Relaxed structures from a DFT study of As(OEt)3 adsorbed on hydroxylated α-Al2O3(0001), with 15.3 bridging OH per nm²

They can include metastable forms and reference structures, such as a clean host or a free molecule. Learned potentials proposed many of the starting structures, and made any amorphous part.

The free adsorbate (AsC6H15O3), relaxed in r2SCAN+rVV10:
25
AsC6H15O3
As 0.998 -0.623 0.952
C 2.435 2.374 -1.364
C 2.141 1.65 -0.071
O 1.195 0.612 -0.34
H 2.866 1.69 -2.095
H 1.518 2.79 -1.782
H 3.139 3.19 -1.192
H 1.724 2.341 0.672
H 3.064 1.231 0.351
C -1.218 -2.907 -1.548
C -0.015 -2.101 -1.12
O -0.343 -1.431 0.103
H -2.078 -2.253 -1.694
H -1.013 -3.425 -2.487
H -1.474 -3.648 -0.79
H 0.252 -1.361 -1.88
H 0.853 -2.759 -0.972
C -2.417 0.227 2.107
C -1.171 0.964 1.673
O 0.005 0.258 2.113
H -2.466 -0.749 1.625
H -2.421 0.085 3.188
H -3.306 0.799 1.831
H -1.147 1.091 0.588
H -1.12 1.954 2.134

A slab (Al49AsC6H36O87), relaxed in r2SCAN+rVV10 with the first 35 atoms held:
179
Lattice="12.5758 0 0 -6.2879 10.891 0 0 0 31" pbc="T T F"
Al 0.001 0 5
Al 8.085 1.556 5
Al 3.594 3.112 5
Al -0.897 4.668 5
Al 7.187 6.224 5
Al 2.696 7.78 5
Al -1.796 9.335 5
O 11.002 0.59 5.137
O 1.299 1.069 5.137
O 3.871 1.453 5.137
O 6.511 2.146 5.137
O 9.383 2.625 5.137
O -0.621 3.009 5.137
O 2.019 3.702 5.137
O 4.892 4.181 5.137
O 7.464 4.565 5.137
O -2.472 5.258 5.137
O 0.401 5.737 5.137
O 2.972 6.121 5.137
O 5.612 6.814 5.137
O -4.091 7.293 5.137
O -1.519 7.677 5.137
O 1.121 8.369 5.137
O 3.994 8.848 5.137
O 6.565 9.233 5.137
O -3.37 9.925 5.137
O -0.498 10.404 5.137
O 2.074 10.789 5.137
Al 5.391 1.038 6.002
Al 0.899 2.594 6.002
Al 8.984 4.149 6.002
Al 4.492 5.705 6.002
Al 0.001 7.261 6.002
Al -4.49 8.817 6.002
Al 3.594 10.373 6.002
Al 2.696 0.519 6.28
Al 10.78 2.076 6.28
Al 6.289 3.631 6.281
Al 1.796 5.188 6.281
Al -2.693 6.742 6.281
Al 5.391 8.297 6.28
Al 0.899 9.854 6.281
O 4.272 0.068 7.284
O 6.787 0.56 7.279
O 9.596 0.933 7.278
O -0.218 1.621 7.276
O 2.297 2.116 7.278
O 5.104 2.488 7.282
O 7.869 3.176 7.282
O 10.384 3.67 7.28
O 0.614 4.045 7.279
O 3.377 4.734 7.28
O 5.892 5.226 7.277
O 8.702 5.599 7.28
O -1.115 6.29 7.282
O 1.399 6.784 7.278
O 4.21 7.156 7.279
O 6.973 7.841 7.28
O -3.092 8.339 7.28
O -0.284 8.714 7.279
O 2.479 9.401 7.28
O 4.992 9.892 7.274
O -4.775 10.266 7.276
Al 0.001 0 8.139
Al 8.085 1.554 8.15
Al 3.591 3.114 8.151
Al -0.895 4.669 8.159
Al 7.191 6.218 8.151
Al 2.696 7.777 8.154
Al -1.795 9.335 8.153
Al 5.381 1.042 8.614
Al 0.898 2.596 8.609
Al 8.988 4.148 8.614
Al 4.49 5.706 8.609
Al -0.001 7.266 8.614
Al -4.49 8.812 8.61
Al 3.587 10.369 8.608
O 8.36 0.122 9.465
O 11.18 0.468 9.46
O 1.104 0.96 9.454
O 3.856 1.681 9.475
O 6.693 2.035 9.469
O 9.201 2.52 9.47
O -0.618 3.221 9.467
O 2.202 3.599 9.468
O 4.712 4.074 9.461
O 7.468 4.785 9.465
O -2.281 5.134 9.477
O 0.212 5.634 9.463
O 2.975 6.353 9.459
O 5.802 6.694 9.468
O 8.306 7.183 9.469
O -1.52 7.907 9.465
O 1.306 8.267 9.466
O 3.809 8.742 9.466
O 6.562 9.442 9.455
O -3.195 9.814 9.474
O -0.689 10.305 9.468
Al 2.674 0.521 10.392
Al 10.787 2.065 10.383
Al 6.292 3.629 10.388
Al 1.801 5.216 10.391
Al -2.677 6.735 10.387
Al 5.39 8.277 10.383
Al 0.895 9.857 10.387
Al 8.066 1.577 10.72
Al 3.578 3.142 10.717
Al -0.891 4.67 10.739
Al 7.179 6.238 10.723
Al 2.679 7.812 10.731
Al -1.826 9.369 10.726
Al 6.255 10.866 10.695
O 4.051 0.014 11.617
O 6.939 0.451 11.611
H 4.795 0.64 11.64
O 9.603 1.101 11.58
O -0.439 1.481 11.619
O 2.373 2.063 11.601
O 5.106 2.653 11.57
O 7.666 3.097 11.631
O -1.997 3.531 11.639
O 0.655 4.34 11.625
O 3.193 4.671 11.608
O 6.049 5.109 11.61
H 3.941 5.29 11.635
O 8.719 5.759 11.571
O -1.311 6.207 11.621
O 1.532 6.704 11.579
H -0.543 6.803 11.645
O 4.219 7.312 11.566
O 6.775 7.76 11.628
O -2.935 8.224 11.622
H 7.526 8.378 11.64
O -0.285 8.899 11.574
O 2.277 9.335 11.632
O 5.136 9.749 11.599
H 3.023 9.958 11.642
O -4.784 10.461 11.577
H 0.394 1.963 11.679
H 8.411 3.72 11.654
H 1.061 3.513 11.902
H 7.342 0.164 12.434
H -1.558 3.241 12.445
H 6.439 4.822 12.439
H 1.775 6.353 12.437
H -2.514 7.917 12.429
H 5.539 9.462 12.422
H 9.742 1.436 12.466
H 2.597 1.782 12.497
H 5.263 2.907 12.479
H 8.886 6.02 12.476
H 4.383 7.562 12.475
H -0.105 9.155 12.478
H -4.701 10.805 12.476
H 11.816 0.572 13.705
H 2.322 4.751 13.847
H -2.723 10.313 13.848
H -4.732 8.831 13.932
H -0.169 4.61 14.01
H 3.686 9.797 14.051
O 1.964 0.605 14.195
O 0.629 2.77 14.285
C -3.463 10.422 14.644
C 11.327 0.451 14.675
H 10.546 1.219 14.743
C 0.478 4.129 14.746
H 5.208 9.194 14.74
C 1.812 4.84 14.809
C 4.437 9.964 14.829
C -4.233 9.136 14.855
H 1.664 5.899 15.043
H -3.544 8.338 15.146
As 1.179 1.584 15.493
H 2.454 4.416 15.586
H -4.981 9.244 15.643
H -2.947 10.726 15.563
H -0.035 4.145 15.716
O -0.32 0.681 15.753
H 3.963 9.854 15.806

A slab (Al49AsC6H36O87), relaxed in r2SCAN+rVV10 with the first 35 atoms held:
179
Lattice="12.5758 0 0 -6.2879 10.891 0 0 0 31" pbc="T T F"
Al 0.001 0 5
Al 8.085 1.556 5
Al 3.594 3.112 5
Al -0.897 4.668 5
Al 7.187 6.224 5
Al 2.696 7.78 5
Al -1.796 9.335 5
O 11.002 0.59 5.137
O 1.299 1.069 5.137
O 3.871 1.453 5.137
O 6.511 2.146 5.137
O 9.383 2.625 5.137
O -0.621 3.009 5.137
O 2.019 3.702 5.137
O 4.892 4.181 5.137
O 7.464 4.565 5.137
O -2.472 5.258 5.137
O 0.401 5.737 5.137
O 2.972 6.121 5.137
O 5.612 6.814 5.137
O -4.091 7.293 5.137
O -1.519 7.677 5.137
O 1.121 8.369 5.137
O 3.994 8.848 5.137
O 6.565 9.233 5.137
O -3.37 9.925 5.137
O -0.498 10.404 5.137
O 2.074 10.789 5.137
Al 5.391 1.038 6.002
Al 0.899 2.594 6.002
Al 8.984 4.149 6.002
Al 4.492 5.705 6.002
Al 0.001 7.261 6.002
Al -4.49 8.817 6.002
Al 3.594 10.373 6.002
Al 2.696 0.519 6.281
Al 10.779 2.074 6.281
Al 6.289 3.631 6.281
Al 1.798 5.187 6.281
Al -2.695 6.744 6.28
Al 5.392 8.298 6.281
Al 0.899 9.854 6.28
O 4.277 0.066 7.281
O 6.789 0.558 7.277
O 9.597 0.932 7.28
O -0.219 1.624 7.284
O 2.295 2.116 7.278
O 5.106 2.488 7.279
O 7.869 3.175 7.28
O 10.381 3.67 7.28
O 0.611 4.044 7.282
O 3.377 4.731 7.282
O 5.893 5.225 7.28
O 8.698 5.599 7.278
O -1.114 6.291 7.277
O 1.402 6.782 7.276
O 4.211 7.154 7.279
O 6.97 7.846 7.279
O -3.091 8.34 7.277
O -0.281 8.713 7.279
O 2.481 9.398 7.28
O 4.992 9.895 7.278
O -4.775 10.271 7.277
Al -0.901 4.672 8.147
Al 2.701 7.775 8.149
Al 0.001 0 8.151
Al 8.084 1.554 8.151
Al 3.593 3.108 8.151
Al 7.19 6.225 8.155
Al -1.794 9.335 8.153
Al 5.385 1.035 8.611
Al 0.888 2.597 8.614
Al 8.982 4.148 8.61
Al 4.498 5.701 8.612
Al 0.001 7.264 8.607
Al -4.492 8.821 8.61
Al 3.593 10.37 8.612
O 8.357 0.108 9.463
O 11.18 0.48 9.473
O 1.108 0.97 9.467
O 3.866 1.677 9.463
O 6.692 2.024 9.469
O 9.185 2.515 9.471
O -0.636 3.237 9.479
O 2.2 3.589 9.471
O 4.707 4.072 9.47
O 7.469 4.772 9.471
O -2.289 5.16 9.462
O 0.222 5.633 9.455
O 2.978 6.34 9.463
O 5.806 6.689 9.469
O 8.297 7.189 9.456
O -1.516 7.909 9.457
O 1.311 8.249 9.468
O 3.816 8.738 9.464
O 6.567 9.461 9.459
O -3.185 9.82 9.465
O -0.682 10.299 9.469
Al 2.693 0.519 10.385
Al 10.759 2.076 10.405
Al 6.293 3.619 10.389
Al 1.803 5.186 10.383
Al -2.691 6.775 10.385
Al 5.409 8.287 10.377
Al 0.898 9.833 10.388
Al 12.548 0.031 10.721
Al 8.051 1.532 10.722
Al 3.572 3.13 10.723
Al -0.908 4.702 10.706
Al 7.198 6.224 10.734
Al 2.69 7.794 10.719
Al -1.814 9.364 10.732
O 6.928 0.408 11.611
H 4.819 0.613 11.649
O 9.599 1.123 11.578
O -0.437 1.565 11.62
O 2.445 2.003 11.614
H 0.312 2.185 11.635
O 5.11 2.648 11.567
O 10.447 3.634 11.583
O 0.617 4.216 11.567
O 3.174 4.651 11.633
O 6.067 5.095 11.616
O 8.744 5.872 11.624
O -1.295 6.227 11.602
O 1.563 6.665 11.613
H -0.551 6.853 11.627
O 4.229 7.316 11.568
O 6.779 7.758 11.616
O -2.963 8.251 11.578
H 7.547 8.355 11.641
O -0.274 8.861 11.565
O 2.285 9.315 11.624
O 5.156 9.77 11.611
H 3.03 9.941 11.625
O -4.776 10.451 11.571
O -2.22 10.886 11.631
O 7.623 3.029 11.66
H 8.464 3.491 11.743
H 9.166 5.01 11.725
H 3.926 5.267 11.652
H 7.321 0.15 12.448
H 2.851 1.704 12.431
H 1.972 6.375 12.433
H -2.724 7.892 12.434
H 5.591 9.44 12.402
H 9.768 1.294 12.514
H 5.29 2.896 12.473
H -1.982 3.445 12.518
H 0.749 4.536 12.458
H 6.455 4.822 12.451
H 4.396 7.584 12.472
H -0.11 9.108 12.474
H -4.591 10.701 12.475
H 11.881 0.214 13.818
H -0.245 2.669 13.79
H 3.534 9.641 13.847
H -2.013 6.152 13.892
H 2.111 3.451 14.031
H 8.276 5.202 14.011
H -0.185 4.361 14.321
O 10.27 1.305 14.396
O 9.614 3.714 14.361
C 0.05 3.329 14.612
C 11.176 0.218 14.654
C 4.127 9.805 14.748
C 9.019 4.96 14.774
C 1.523 3.174 14.911
C -2.523 6.059 14.854
H 4.828 8.971 14.863
H -3.01 7.01 15.087
H 1.754 2.139 15.171
H 11.747 0.408 15.57
As 10.151 2.594 15.636
H -1.786 5.853 15.635
H 3.458 9.803 15.611
H 1.819 3.811 15.746
H 8.499 4.826 15.731
O -0.705 3.017 15.796

A slab (Al49AsC6H36O87), relaxed in r2SCAN+rVV10 with the first 35 atoms held:
179
Lattice="12.5758 0 0 -6.2879 10.891 0 0 0 31" pbc="T T F"
Al 0.001 0 5
Al 8.085 1.556 5
Al 3.594 3.112 5
Al -0.897 4.668 5
Al 7.187 6.224 5
Al 2.696 7.78 5
Al -1.796 9.335 5
O 11.002 0.59 5.137
O 1.299 1.069 5.137
O 3.871 1.453 5.137
O 6.511 2.146 5.137
O 9.383 2.625 5.137
O -0.621 3.009 5.137
O 2.019 3.702 5.137
O 4.892 4.181 5.137
O 7.464 4.565 5.137
O -2.472 5.258 5.137
O 0.401 5.737 5.137
O 2.972 6.121 5.137
O 5.612 6.814 5.137
O -4.091 7.293 5.137
O -1.519 7.677 5.137
O 1.121 8.369 5.137
O 3.994 8.848 5.137
O 6.565 9.233 5.137
O -3.37 9.925 5.137
O -0.498 10.404 5.137
O 2.074 10.789 5.137
Al 5.391 1.038 6.002
Al 0.899 2.594 6.002
Al 8.984 4.149 6.002
Al 4.492 5.705 6.002
Al 0.001 7.261 6.002
Al -4.49 8.817 6.002
Al 3.594 10.373 6.002
Al 2.696 0.52 6.279
Al 10.779 2.075 6.281
Al 6.289 3.631 6.281
Al 1.798 5.186 6.282
Al -2.694 6.742 6.28
Al 5.39 8.298 6.281
Al 0.899 9.855 6.28
O 4.274 0.065 7.274
O 6.789 0.559 7.274
O 9.597 0.932 7.281
O -0.217 1.622 7.281
O 2.295 2.116 7.277
O 5.106 2.49 7.277
O 7.871 3.179 7.279
O 10.383 3.671 7.279
O 0.616 4.045 7.281
O 3.377 4.732 7.285
O 5.89 5.225 7.281
O 8.701 5.601 7.28
O -1.113 6.287 7.281
O 1.4 6.782 7.281
O 4.208 7.155 7.28
O 6.97 7.843 7.282
O -3.092 8.337 7.276
O -0.282 8.71 7.276
O 2.478 9.4 7.282
O 4.992 9.894 7.279
O -4.776 10.268 7.278
Al -1.794 9.336 8.14
Al -6.288 10.89 8.149
Al 8.083 1.556 8.152
Al 3.594 3.107 8.156
Al -0.897 4.666 8.152
Al 7.188 6.219 8.154
Al 2.698 7.778 8.152
Al 5.39 1.042 8.61
Al 0.897 2.595 8.611
Al 8.981 4.148 8.612
Al 4.49 5.702 8.615
Al 0 7.261 8.61
Al -4.496 8.813 8.607
Al 3.586 10.375 8.613
O 3.861 1.672 9.45
O -0.688 10.295 9.449
O 8.356 0.12 9.467
O 11.186 0.477 9.47
O 1.112 0.966 9.467
O 6.703 2.041 9.453
O 9.202 2.52 9.467
O -0.621 3.232 9.467
O 2.202 3.585 9.478
O 4.704 4.071 9.475
O 7.465 4.789 9.466
O -2.286 5.144 9.47
O 0.216 5.632 9.469
O 2.971 6.346 9.466
O 5.797 6.701 9.471
O 8.298 7.187 9.467
O -1.521 7.894 9.459
O 1.299 8.257 9.477
O 3.807 8.744 9.466
O 6.566 9.456 9.466
O -3.193 9.807 9.461
Al 2.698 0.515 10.371
Al 10.781 2.073 10.389
Al 6.294 3.631 10.396
Al 1.801 5.186 10.386
Al -2.694 6.736 10.384
Al 5.391 8.297 10.386
Al 0.888 9.856 10.4
Al 12.555 0.02 10.719
Al 8.065 1.574 10.721
Al 3.577 3.126 10.735
Al -0.917 4.687 10.724
Al 7.168 6.243 10.729
Al 2.672 7.806 10.723
Al -1.82 9.34 10.698
O 5.126 2.687 11.545
O 6.901 0.468 11.573
H 4.859 0.559 11.586
O 9.605 1.095 11.567
O -0.418 1.54 11.632
O 2.475 1.984 11.638
O 7.667 3.094 11.631
O -2.04 3.555 11.615
O 0.625 4.21 11.574
O 3.169 4.659 11.628
O 6.04 5.122 11.606
H 3.932 5.262 11.638
O 8.712 5.767 11.571
O -1.314 6.212 11.632
O 1.553 6.671 11.621
H -0.561 6.828 11.646
O 4.214 7.328 11.572
O 6.77 7.771 11.632
O -2.942 8.219 11.604
H 7.522 8.388 11.639
O -0.295 8.906 11.59
O 2.273 9.331 11.622
O 5.148 9.778 11.614
H 3.011 9.964 11.642
O -4.767 10.442 11.581
O -2.21 10.871 11.595
H 0.329 2.162 11.654
H 8.419 3.709 11.659
H 2.945 1.657 12.412
H 5.405 2.423 12.422
H -1.643 3.264 12.439
H 6.383 4.792 12.439
H 1.974 6.365 12.428
H -2.524 7.923 12.417
H 5.561 9.488 12.43
H 7.072 0.237 12.491
H 9.758 1.346 12.477
H 0.786 4.486 12.476
H 8.875 6.03 12.477
H 4.389 7.593 12.474
H -0.24 9.312 12.464
H -4.645 10.801 12.46
H 4.571 4.072 13.698
H -2.598 10.051 13.699
H 1.719 9.024 13.825
H -0.222 7.473 13.961
H -4.392 8.328 14.011
O 0.083 10.16 14.196
O 5.037 1.473 14.391
H 3.14 2.264 14.594
C 0.994 9.118 14.637
H -2.873 7.784 14.749
C -3.111 9.923 14.657
H -3.921 10.664 14.703
C 4.612 3.834 14.761
C -3.672 8.528 14.808
C 0.271 7.81 14.875
C 4.141 2.42 15.012
H 5.631 3.968 15.128
H 0.991 7.043 15.172
H 3.96 4.537 15.284
As 5.582 0.193 15.521
H 1.519 9.449 15.542
H -0.474 7.903 15.668
H -4.169 8.411 15.772
O -2.22 10.196 15.759
H 4.068 2.225 16.091

A slab (Al49AsC6H36O87), relaxed in r2SCAN+rVV10 with the first 35 atoms held:
179
Lattice="12.5758 0 0 -6.2879 10.891 0 0 0 31" pbc="T T F"
Al 0.001 0 5
Al 8.085 1.556 5
Al 3.594 3.112 5
Al -0.897 4.668 5
Al 7.187 6.224 5
Al 2.696 7.78 5
Al -1.796 9.335 5
O 11.002 0.59 5.137
O 1.299 1.069 5.137
O 3.871 1.453 5.137
O 6.511 2.146 5.137
O 9.383 2.625 5.137
O -0.621 3.009 5.137
O 2.019 3.702 5.137
O 4.892 4.181 5.137
O 7.464 4.565 5.137
O -2.472 5.258 5.137
O 0.401 5.737 5.137
O 2.972 6.121 5.137
O 5.612 6.814 5.137
O -4.091 7.293 5.137
O -1.519 7.677 5.137
O 1.121 8.369 5.137
O 3.994 8.848 5.137
O 6.565 9.233 5.137
O -3.37 9.925 5.137
O -0.498 10.404 5.137
O 2.074 10.789 5.137
Al 5.391 1.038 6.002
Al 0.899 2.594 6.002
Al 8.984 4.149 6.002
Al 4.492 5.705 6.002
Al 0.001 7.261 6.002
Al -4.49 8.817 6.002
Al 3.594 10.373 6.002
Al 2.696 0.519 6.281
Al 10.78 2.075 6.28
Al 6.289 3.631 6.282
Al 1.798 5.187 6.281
Al -2.694 6.742 6.281
Al 5.39 8.299 6.281
Al 0.899 9.854 6.28
O 4.275 0.066 7.282
O 6.787 0.559 7.278
O 9.596 0.934 7.276
O -0.213 1.624 7.276
O 2.299 2.117 7.279
O 5.107 2.489 7.281
O 7.868 3.177 7.283
O 10.382 3.67 7.28
O 0.617 4.046 7.28
O 3.377 4.732 7.284
O 5.89 5.227 7.28
O 8.699 5.6 7.279
O -1.114 6.288 7.282
O 1.4 6.782 7.279
O 4.208 7.154 7.279
O 6.97 7.844 7.281
O -3.092 8.338 7.279
O -0.284 8.712 7.279
O 2.478 9.4 7.277
O 4.992 9.893 7.273
O -4.774 10.268 7.278
Al -0.001 0 8.145
Al 2.698 7.78 8.149
Al 8.085 1.552 8.155
Al 3.596 3.11 8.153
Al -0.896 4.665 8.152
Al 7.187 6.223 8.152
Al -1.795 9.333 8.151
Al 5.389 1.038 8.613
Al 0.897 2.594 8.61
Al 8.98 4.148 8.613
Al 4.49 5.707 8.614
Al -0.002 7.26 8.61
Al -4.497 8.819 8.611
Al 3.592 10.375 8.611
O 11.194 0.488 9.443
O 8.355 0.117 9.455
O 1.118 0.966 9.463
O 3.871 1.676 9.467
O 6.695 2.03 9.475
O 9.194 2.516 9.469
O -0.62 3.235 9.462
O 2.203 3.587 9.476
O 4.706 4.076 9.47
O 7.462 4.791 9.465
O -2.289 5.146 9.469
O 0.215 5.632 9.469
O 2.972 6.341 9.47
O 5.79 6.703 9.476
O 8.299 7.189 9.466
O -1.52 7.899 9.464
O 1.303 8.254 9.466
O 3.803 8.74 9.459
O 6.561 9.456 9.46
O -3.186 9.811 9.471
O -0.685 10.3 9.469
Al 2.696 0.515 10.384
Al 10.78 2.075 10.382
Al 6.293 3.629 10.386
Al 1.798 5.182 10.391
Al -2.694 6.741 10.384
Al 5.384 8.306 10.402
Al 0.902 9.852 10.381
Al 12.553 0.018 10.707
Al 8.073 1.569 10.734
Al 3.574 3.13 10.726
Al -0.92 4.687 10.723
Al 7.162 6.25 10.722
Al 2.669 7.793 10.716
Al -1.816 9.354 10.723
O 9.622 1.122 11.545
O 6.953 0.437 11.626
O -0.414 1.548 11.612
O 2.459 1.99 11.625
H 0.333 2.171 11.625
O 5.117 2.655 11.575
O 7.664 3.101 11.626
O -2.05 3.563 11.6
H 8.43 3.7 11.646
O 0.62 4.209 11.576
O 3.171 4.649 11.638
O 6.045 5.113 11.62
O 8.704 5.775 11.573
O -1.318 6.211 11.631
O 1.548 6.662 11.615
H -0.564 6.825 11.647
O 4.203 7.343 11.598
O 6.762 7.772 11.62
O -2.932 8.221 11.621
H 7.496 8.409 11.635
O -0.273 8.879 11.569
O 2.277 9.319 11.62
O 5.114 9.804 11.565
H 3.05 9.909 11.606
O -4.771 10.432 11.56
O -2.215 10.875 11.633
H 4.828 0.596 11.652
H 3.924 5.264 11.67
H 7.374 0.127 12.432
H 9.922 0.962 12.443
H 2.9 1.666 12.415
H -1.692 3.229 12.424
H 6.47 4.808 12.426
H 1.961 6.38 12.435
H -2.501 7.916 12.424
H 5.275 2.934 12.476
H 0.759 4.507 12.475
H 8.87 6.061 12.471
H 4.315 7.718 12.473
H -0.109 9.152 12.471
H 5.343 9.638 12.491
H -4.636 10.697 12.47
H 0.258 1.051 13.736
H 8.121 1.995 13.764
H -4.449 8.78 13.841
H 1.722 3.043 13.991
H 6.041 7.465 13.978
O 5.545 9.407 14.305
O 10.378 0.619 14.436
H 1.798 0.624 14.526
H 10.397 2.677 14.5
C 0.863 1.19 14.636
C 6.254 8.222 14.734
C 8.388 1.952 14.821
C 1.16 2.657 14.845
C -4.831 8.464 14.814
H 0.231 3.227 14.935
C 9.884 1.85 15.002
H -4.322 7.538 15.094
H 7.887 1.104 15.292
H 8.022 2.87 15.289
H -4.589 9.223 15.56
As 5.034 10.531 15.603
H 5.856 7.883 15.698
O 0.182 0.664 15.792
H 1.744 2.812 15.754
H 10.152 1.917 16.066

The free adsorbate (AsC6H15O3), relaxed in r2SCAN+rVV10:
25
AsC6H15O3
As 0.939 0.461 0.581
C 0.624 3.914 0.234
C -0.268 2.776 -0.216
O 0.493 1.652 -0.668
H 1.22 3.626 1.102
H 1.305 4.2 -0.568
H 0.024 4.784 0.509
H -0.88 3.081 -1.068
H -0.955 2.479 0.587
C 1.272 -2.976 -0.073
C 2.22 -1.806 -0.245
O 1.531 -0.634 -0.691
H 0.737 -3.168 -1.004
H 1.825 -3.877 0.2
H 0.54 -2.769 0.709
H 2.97 -2.023 -1.009
H 2.757 -1.608 0.693
C -2.576 -1.527 0.323
C -1.561 -0.518 -0.16
O -0.677 -0.212 0.929
H -2.086 -2.454 0.624
H -3.128 -1.138 1.179
H -3.288 -1.756 -0.473
H -0.987 -0.908 -1.006
H -2.054 0.402 -0.489
